Relaxed structures: Pm-3m YMg(100) on Cmc21 Ca3Ti2O7(100)

2 cells of YMg(100) on 1 of Ca3Ti2O7(100), with [01-1] along [010]; the film is strained by +1.1% and +0.4% in the plane and −0.8% along its normal. The learned potential PET-MAD placed the film on the substrate, for up to three pairs of terminations. DFT then relaxed up to 6 Å on each side of the interface, with the rest of the substrate held and the rest of the film rigid, and the same atoms of each slab alone.

The interface (12 Ca, 8 Mg, 28 O, 8 Ti and 8 Y atoms), relaxed in r2SCAN+rVV10:
64
Lattice="5.3996 0 0 0 5.4357 0 0 0 46.08" pbc="T T F"
O 3.705 0.065 6.663
O 1.698 2.784 6.663
Ca 1.457 0.459 6.874
Ca 3.951 3.181 6.875
O 5.151 1.801 8.286
O 0.252 4.52 8.286
Ti 4.054 0.261 8.518
Ti 1.35 2.978 8.517
O 2.455 1.294 8.819
O 2.946 4.013 8.82
Ca 1.363 0.009 10.481
O 4.432 0.291 10.466
Ca 4.04 2.73 10.482
O 0.969 3.008 10.467
O 2.491 1.343 12.09
O 2.909 4.061 12.09
Ti 4.052 0.228 12.385
Ti 1.348 2.946 12.385
O 5.189 1.768 12.623
O 0.211 4.486 12.623
Ca 1.393 0.407 14.097
Ca 4.006 3.125 14.097
O 3.713 0.103 14.291
O 1.687 2.821 14.291
O 1.013 0.103 16.324
O 4.387 2.821 16.324
Ca 4.093 0.407 16.519
Ca 1.306 3.125 16.519
O 2.489 1.768 17.993
O 2.911 4.486 17.993
Ti 1.352 0.228 18.231
Ti 4.048 2.946 18.231
O 5.191 1.343 18.525
O 0.209 4.061 18.525
Ca 4.093 0.006 20.137
Ca 1.306 2.724 20.137
O 1.741 0.285 20.185
O 3.658 3.003 20.185
O 5.229 1.386 21.848
O 0.17 4.104 21.848
Ti 1.383 0.202 22.047
Ti 4.016 2.92 22.047
O 2.533 1.72 22.364
O 2.866 4.438 22.364
Ca 4.125 0.356 23.702
Ca 1.273 3.074 23.702
O 1.038 0.114 24.1
O 4.36 2.832 24.101
Y 1.323 0.241 26.211
Y 4.074 2.959 26.211
Mg 4.032 0.246 28.073
Mg 1.364 2.964 28.073
Y 1.343 0.246 29.99
Y 4.054 2.964 29.99
Mg 4.048 0.246 31.912
Mg 1.348 2.964 31.912
Y 1.348 0.246 33.798
Y 4.048 2.964 33.798
Mg 4.05 0.246 35.653
Mg 1.35 2.964 35.653
Y 1.349 0.244 37.549
Y 4.049 2.962 37.549
Mg 4.051 0.244 39.47
Mg 1.351 2.962 39.47

The strained slab of Pm-3m YMg(100) alone (8 Mg and 8 Y atoms), relaxed in r2SCAN+rVV10:
16
Lattice="5.3996 0 0 0 5.4357 0 0 0 26.88" pbc="T T F"
Y 1.347 0.255 6.881
Y 4.047 2.973 6.881
Mg 4.047 0.255 8.678
Mg 1.347 2.973 8.678
Y 1.347 0.255 10.541
Y 4.047 2.973 10.541
Mg 4.046 0.255 12.442
Mg 1.346 2.973 12.442
Y 1.346 0.255 14.328
Y 4.046 2.973 14.328
Mg 4.048 0.255 16.183
Mg 1.348 2.973 16.183
Y 1.347 0.253 18.079
Y 4.047 2.971 18.079
Mg 4.049 0.253 20
Mg 1.349 2.97 20

The interface (12 Ca, 8 Mg, 28 O, 8 Ti and 8 Y atoms), relaxed in r2SCAN+rVV10:
64
Lattice="5.3996 0 0 0 5.4357 0 0 0 46.08" pbc="T T F"
O 3.705 0.065 6.795
O 1.698 2.784 6.795
Ca 1.457 0.459 7.006
Ca 3.951 3.181 7.007
O 5.151 1.801 8.418
O 0.252 4.52 8.419
Ti 1.35 2.978 8.649
Ti 4.054 0.261 8.651
O 2.455 1.294 8.951
O 2.946 4.013 8.952
Ca 1.363 0.009 10.614
O 4.432 0.291 10.598
Ca 4.04 2.73 10.614
O 0.969 3.008 10.599
O 2.491 1.343 12.223
O 2.909 4.061 12.223
Ti 4.052 0.228 12.518
Ti 1.348 2.946 12.518
O 5.189 1.768 12.755
O 0.211 4.486 12.755
Ca 1.393 0.407 14.229
Ca 4.006 3.125 14.229
O 3.713 0.103 14.424
O 1.687 2.821 14.424
O 1.013 0.103 16.457
O 4.387 2.821 16.457
Ca 4.093 0.407 16.651
Ca 1.306 3.125 16.651
O 2.489 1.768 18.125
O 2.911 4.486 18.125
Ti 1.352 0.228 18.363
Ti 4.048 2.946 18.363
O 5.191 1.343 18.658
O 0.209 4.061 18.658
Ca 4.074 0.001 20.278
O 1.737 0.289 20.299
Ca 1.324 2.718 20.278
O 3.662 3.007 20.299
O 5.172 1.319 21.938
O 0.228 4.037 21.938
Ti 1.358 0.225 22.203
Ti 4.037 2.944 22.204
O 2.472 1.78 22.468
O 2.929 4.498 22.468
Ca 4.112 0.408 23.92
Ca 1.285 3.124 23.92
O 1.019 0.098 24.123
O 4.38 2.815 24.123
Mg 1.343 0.253 26.078
Mg 4.055 2.972 26.078
Y 4.021 0.235 28.141
Y 1.378 2.953 28.141
Mg 1.339 0.234 30.042
Mg 4.06 2.952 30.042
Y 4.049 0.233 31.901
Y 1.349 2.95 31.901
Mg 1.349 0.233 33.787
Mg 4.049 2.95 33.787
Y 4.048 0.233 35.664
Y 1.348 2.951 35.664
Mg 1.351 0.234 37.542
Mg 4.051 2.952 37.542
Y 4.051 0.232 39.348
Y 1.351 2.95 39.348

The strained slab of Pm-3m YMg(100) alone (8 Mg and 8 Y atoms), relaxed in r2SCAN+rVV10:
16
Lattice="5.3996 0 0 0 5.4357 0 0 0 26.88" pbc="T T F"
Mg 1.349 0.23 6.834
Mg 4.049 2.947 6.834
Y 4.048 0.23 8.795
Y 1.349 2.948 8.795
Mg 1.348 0.23 10.689
Mg 4.048 2.948 10.689
Y 4.048 0.23 12.553
Y 1.348 2.948 12.553
Mg 1.348 0.23 14.439
Mg 4.048 2.948 14.439
Y 4.046 0.23 16.316
Y 1.346 2.948 16.316
Mg 1.35 0.232 18.194
Mg 4.05 2.95 18.194
Y 4.049 0.229 20
Y 1.349 2.947 20
